Relaxed structures: PtCuTe4

In PtCuTe4, one Cu atom in 8 was replaced by Co or Ag. All runs used one cell of 48 atoms, in which the atoms and the lattice relaxed.

PtCuTe4 (P2/m), relaxed in r2SCAN:
{"group": "P2/m", "cell": {"a": 5.312, "b": 3.991, "c": 7.138, "beta": 91.39}, "sites": [["Cu", "1a", 0, 0, 0], ["Pt", "1f", 0, 0.5, 0.5], ["Te", "2m", 0.2814, 0, 0.3588], ["Te", "2n", 0.2372, 0.5, 0.8383]]}

PtCuTe4 (P2/m), relaxed in PBEsol:
{"group": "P2/m", "cell": {"a": 5.102, "b": 3.998, "c": 6.927, "beta": 90.52}, "sites": [["Cu", "1a", 0, 0, 0], ["Pt", "1f", 0, 0.5, 0.5], ["Te", "2m", 0.2809, 0, 0.6623], ["Te", "2n", 0.2574, 0.5, 0.1676]]}

PtCuTe4 (P2/m), relaxed in r2SCAN+rVV10:
{"group": "P2/m", "cell": {"a": 5.201, "b": 4.001, "c": 6.977, "beta": 90.29}, "sites": [["Cu", "1a", 0, 0, 0], ["Pt", "1f", 0, 0.5, 0.5], ["Te", "2m", 0.2817, 0, 0.6556], ["Te", "2n", 0.2506, 0.5, 0.1662]]}

PtCuTe4 (P2/m), relaxed in HSE06:
{"group": "P2/m", "cell": {"a": 5.208, "b": 3.987, "c": 7.22, "beta": 91.73}, "sites": [["Cu", "1a", 0, 0, 0], ["Pt", "1f", 0, 0.5, 0.5], ["Te", "2m", 0.2853, 0, 0.3651], ["Te", "2n", 0.237, 0.5, 0.8355]]}

Co substituting for Cu in PtCuTe4 (P2/m), 1 in 8, relaxed in r2SCAN:
{"group": "C2/m", "cell": {"a": 14.087, "b": 15.982, "c": 12.731, "beta": 123.38}, "sites": [["Co", "2a", 0, 0, 0], ["Cu", "2b", 0, 0.5, 0], ["Cu", "4f", 0.25, 0.25, 0.5], ["Cu", "4g", 0, 0.2512, 0], ["Cu", "4i", 0.2459, 0, 0.5048], ["Pt", "4h", 0, 0.125, 0.5], ["Pt", "4h", 0, 0.3744, 0.5], ["Pt", "8j", 0.2459, 0.1246, 0.0029], ["Te", "4i", 0.0938, 0, 0.8721], ["Te", "4i", 0.1123, 0.5, 0.8552], ["Te", "4i", 0.1433, 0.5, 0.6406], ["Te", "4i", 0.1457, 0, 0.6364], ["Te", "8j", 0.105, 0.1254, 0.3758], ["Te", "8j", 0.1061, 0.2499, 0.8603], ["Te", "8j", 0.1102, 0.3751, 0.3819], ["Te", "8j", 0.135, 0.122, 0.1193], ["Te", "8j", 0.1438, 0.2495, 0.6395], ["Te", "8j", 0.1441, 0.3768, 0.1167]]}

Co substituting for Cu in PtCuTe4 (P2/m), 1 in 8, relaxed in PBEsol:
{"group": "C2/m", "cell": {"a": 13.816, "b": 15.946, "c": 12.307, "beta": 123.87}, "sites": [["Co", "2a", 0, 0, 0], ["Cu", "2b", 0, 0.5, 0], ["Cu", "4f", 0.25, 0.25, 0.5], ["Cu", "4g", 0, 0.2498, 0], ["Cu", "4i", 0.2484, 0.5, 0.4991], ["Pt", "4h", 0, 0.1257, 0.5], ["Pt", "4h", 0, 0.3749, 0.5], ["Pt", "8j", 0.2473, 0.1244, 0.9995], ["Te", "4i", 0.0126, 0, 0.3613], ["Te", "4i", 0.0156, 0.5, 0.3637], ["Te", "4i", 0.2234, 0, 0.1324], ["Te", "4i", 0.2407, 0.5, 0.1406], ["Te", "8j", 0.0118, 0.2509, 0.3606], ["Te", "8j", 0.016, 0.1193, 0.8744], ["Te", "8j", 0.0211, 0.3752, 0.8718], ["Te", "8j", 0.2311, 0.1248, 0.6301], ["Te", "8j", 0.2323, 0.3742, 0.6309], ["Te", "8j", 0.2378, 0.2502, 0.1391]]}

Co substituting for Cu in PtCuTe4 (P2/m), 1 in 8, relaxed in r2SCAN+rVV10:
{"group": "C2/m", "cell": {"a": 13.915, "b": 15.962, "c": 12.529, "beta": 123.56}, "sites": [["Co", "2a", 0, 0, 0], ["Cu", "2b", 0, 0.5, 0], ["Cu", "4f", 0.25, 0.25, 0.5], ["Cu", "4g", 0, 0.2504, 0], ["Cu", "4i", 0.2454, 0.5, 0.4974], ["Pt", "4h", 0, 0.1258, 0.5], ["Pt", "4h", 0, 0.3751, 0.5], ["Pt", "8j", 0.2455, 0.1245, 0.9985], ["Te", "4i", 0.0073, 0, 0.36], ["Te", "4i", 0.0127, 0.5, 0.3632], ["Te", "4i", 0.2235, 0, 0.1311], ["Te", "4i", 0.2496, 0.5, 0.1434], ["Te", "8j", 0.0078, 0.2509, 0.3602], ["Te", "8j", 0.016, 0.121, 0.8772], ["Te", "8j", 0.0237, 0.3762, 0.877], ["Te", "8j", 0.2298, 0.125, 0.6242], ["Te", "8j", 0.2311, 0.3745, 0.6282], ["Te", "8j", 0.2421, 0.25, 0.1399]]}

Co substituting for Cu in PtCuTe4 (P2/m), 1 in 8, relaxed in HSE06:
{"group": "C2/m", "cell": {"a": 14.243, "b": 15.966, "c": 12.596, "beta": 123.97}, "sites": [["Co", "2a", 0, 0, 0], ["Cu", "2b", 0, 0.5, 0], ["Cu", "4f", 0.25, 0.25, 0.5], ["Cu", "4g", 0, 0.2518, 0], ["Cu", "4i", 0.2458, 0, 0.5091], ["Pt", "4h", 0, 0.1247, 0.5], ["Pt", "4h", 0, 0.3742, 0.5], ["Pt", "8j", 0.2427, 0.1245, 0.0029], ["Te", "4i", 0.0919, 0, 0.8708], ["Te", "4i", 0.1172, 0.5, 0.8549], ["Te", "4i", 0.1413, 0.5, 0.6427], ["Te", "4i", 0.1435, 0, 0.6386], ["Te", "8j", 0.1051, 0.1246, 0.3774], ["Te", "8j", 0.1097, 0.2511, 0.8567], ["Te", "8j", 0.1098, 0.375, 0.383], ["Te", "8j", 0.1336, 0.122, 0.1198], ["Te", "8j", 0.1401, 0.2493, 0.6438], ["Te", "8j", 0.1459, 0.3769, 0.1137]]}

Ag substituting for Cu in PtCuTe4 (P2/m), 1 in 8, relaxed in r2SCAN:
{"group": "C2/m", "cell": {"a": 14.353, "b": 16.025, "c": 12.651, "beta": 123.02}, "sites": [["Ag", "2a", 0, 0, 0], ["Cu", "2b", 0, 0.5, 0], ["Cu", "4f", 0.25, 0.25, 0.5], ["Cu", "4g", 0, 0.2513, 0], ["Cu", "4i", 0.2498, 0.5, 0.5014], ["Pt", "4h", 0, 0.1248, 0.5], ["Pt", "4h", 0, 0.375, 0.5], ["Pt", "8j", 0.2467, 0.3742, 0.9991], ["Te", "4i", 0.1079, 0.5, 0.8577], ["Te", "4i", 0.1158, 0, 0.8596], ["Te", "4i", 0.1399, 0.5, 0.6405], ["Te", "4i", 0.1414, 0, 0.6409], ["Te", "8j", 0.1087, 0.2484, 0.8596], ["Te", "8j", 0.11, 0.125, 0.3821], ["Te", "8j", 0.1104, 0.375, 0.3826], ["Te", "8j", 0.1387, 0.3761, 0.1188], ["Te", "8j", 0.1399, 0.2499, 0.6401], ["Te", "8j", 0.1477, 0.1322, 0.1238]]}

Ag substituting for Cu in PtCuTe4 (P2/m), 1 in 8, relaxed in PBEsol:
{"group": "C2/m", "cell": {"a": 13.919, "b": 16.048, "c": 12.304, "beta": 124.0}, "sites": [["Ag", "2a", 0, 0, 0], ["Cu", "2b", 0, 0.5, 0], ["Cu", "4f", 0.25, 0.25, 0.5], ["Cu", "4g", 0, 0.2507, 0], ["Cu", "4i", 0.2481, 0, 0.4991], ["Pt", "4h", 0, 0.1251, 0.5], ["Pt", "4h", 0, 0.3758, 0.5], ["Pt", "8j", 0.2477, 0.3743, 0.0003], ["Te", "4i", 0.0101, 0, 0.3599], ["Te", "4i", 0.0126, 0.5, 0.3601], ["Te", "4i", 0.239, 0.5, 0.1413], ["Te", "4i", 0.2482, 0, 0.1425], ["Te", "8j", 0.011, 0.2505, 0.3608], ["Te", "8j", 0.0179, 0.3757, 0.871], ["Te", "8j", 0.022, 0.131, 0.8672], ["Te", "8j", 0.2301, 0.1251, 0.6283], ["Te", "8j", 0.2302, 0.3754, 0.6279], ["Te", "8j", 0.2388, 0.249, 0.1405]]}

Ag substituting for Cu in PtCuTe4 (P2/m), 1 in 8, relaxed in r2SCAN+rVV10:
{"group": "C2/m", "cell": {"a": 14.043, "b": 16.056, "c": 12.546, "beta": 124.01}, "sites": [["Ag", "2a", 0, 0, 0], ["Cu", "2b", 0, 0.5, 0], ["Cu", "4f", 0.25, 0.25, 0.5], ["Cu", "4g", 0, 0.2505, 0], ["Cu", "4i", 0.2488, 0.5, 0.5017], ["Pt", "4h", 0, 0.1246, 0.5], ["Pt", "4h", 0, 0.3751, 0.5], ["Pt", "8j", 0.2468, 0.3743, 0.9995], ["Te", "4i", 0.1002, 0.5, 0.8584], ["Te", "4i", 0.1106, 0, 0.8576], ["Te", "4i", 0.1468, 0.5, 0.6404], ["Te", "4i", 0.1478, 0, 0.6411], ["Te", "8j", 0.1021, 0.2489, 0.8593], ["Te", "8j", 0.1042, 0.3751, 0.3749], ["Te", "8j", 0.1059, 0.125, 0.3766], ["Te", "8j", 0.1436, 0.3754, 0.1253], ["Te", "8j", 0.1465, 0.2497, 0.64], ["Te", "8j", 0.1527, 0.131, 0.1296]]}

Ag substituting for Cu in PtCuTe4 (P2/m), 1 in 8, relaxed in HSE06:
{"group": "C2/m", "cell": {"a": 14.544, "b": 16.004, "c": 12.504, "beta": 123.73}, "sites": [["Ag", "2a", 0, 0, 0], ["Cu", "2b", 0, 0.5, 0], ["Cu", "4f", 0.25, 0.25, 0.5], ["Cu", "4g", 0, 0.2514, 0], ["Cu", "4i", 0.2498, 0, 0.499], ["Pt", "4h", 0, 0.1248, 0.5], ["Pt", "4h", 0, 0.3751, 0.5], ["Pt", "8j", 0.2466, 0.3743, 0.9991], ["Te", "4i", 0.1102, 0.5, 0.8553], ["Te", "4i", 0.1173, 0, 0.8584], ["Te", "4i", 0.1376, 0.5, 0.6427], ["Te", "4i", 0.1394, 0, 0.643], ["Te", "8j", 0.1084, 0.125, 0.3825], ["Te", "8j", 0.1095, 0.375, 0.3835], ["Te", "8j", 0.1112, 0.2482, 0.8571], ["Te", "8j", 0.1375, 0.25, 0.6423], ["Te", "8j", 0.1399, 0.3764, 0.1186], ["Te", "8j", 0.1489, 0.1321, 0.1228]]}
